Relaxed crystal structures

Os3Ge (P4/mmm), relaxed in r2SCAN:
{"group": "P4/mmm", "cell": {"a": 2.842, "c": 6.907}, "sites": [["Os", "1a", 0, 0, 0], ["Os", "2h", 0.5, 0.5, 0.265], ["Ge", "1b", 0, 0, 0.5]]}

Os3Si (P4/mmm), relaxed in r2SCAN:
{"group": "P4/mmm", "cell": {"a": 2.824, "c": 6.696}, "sites": [["Os", "1a", 0, 0, 0], ["Os", "2h", 0.5, 0.5, 0.2794], ["Si", "1b", 0, 0, 0.5]]}

Ru3Sn (P4/mmm), relaxed in r2SCAN:
{"group": "P4/mmm", "cell": {"a": 2.864, "c": 7.352}, "sites": [["Ru", "1a", 0, 0, 0], ["Ru", "2h", 0.5, 0.5, 0.2355], ["Sn", "1b", 0, 0, 0.5]]}

Ru3Ga (P4/mmm), relaxed in r2SCAN:
{"group": "P4/mmm", "cell": {"a": 2.806, "c": 6.884}, "sites": [["Ru", "1a", 0, 0, 0], ["Ru", "2h", 0.5, 0.5, 0.2573], ["Ga", "1b", 0, 0, 0.5]]}

Ru3Ge (P4/mmm), relaxed in PBEsol:
{"group": "P4/mmm", "cell": {"a": 2.828, "c": 6.711}, "sites": [["Ru", "1a", 0, 0, 0], ["Ru", "2h", 0.5, 0.5, 0.268], ["Ge", "1b", 0, 0, 0.5]]}

Ru3Ge (P4/mmm), relaxed in r2SCAN:
{"group": "P4/mmm", "cell": {"a": 5.7, "c": 6.723}, "sites": [["Ru", "2g", 0, 0, 0.2162], ["Ru", "2h", 0.5, 0.5, 0.2853], ["Ru", "4i", 0, 0.5, 0.2694], ["Ru", "4j", 0.2754, 0.2754, 0], ["Ge", "4k", 0.2346, 0.2346, 0.5]]}
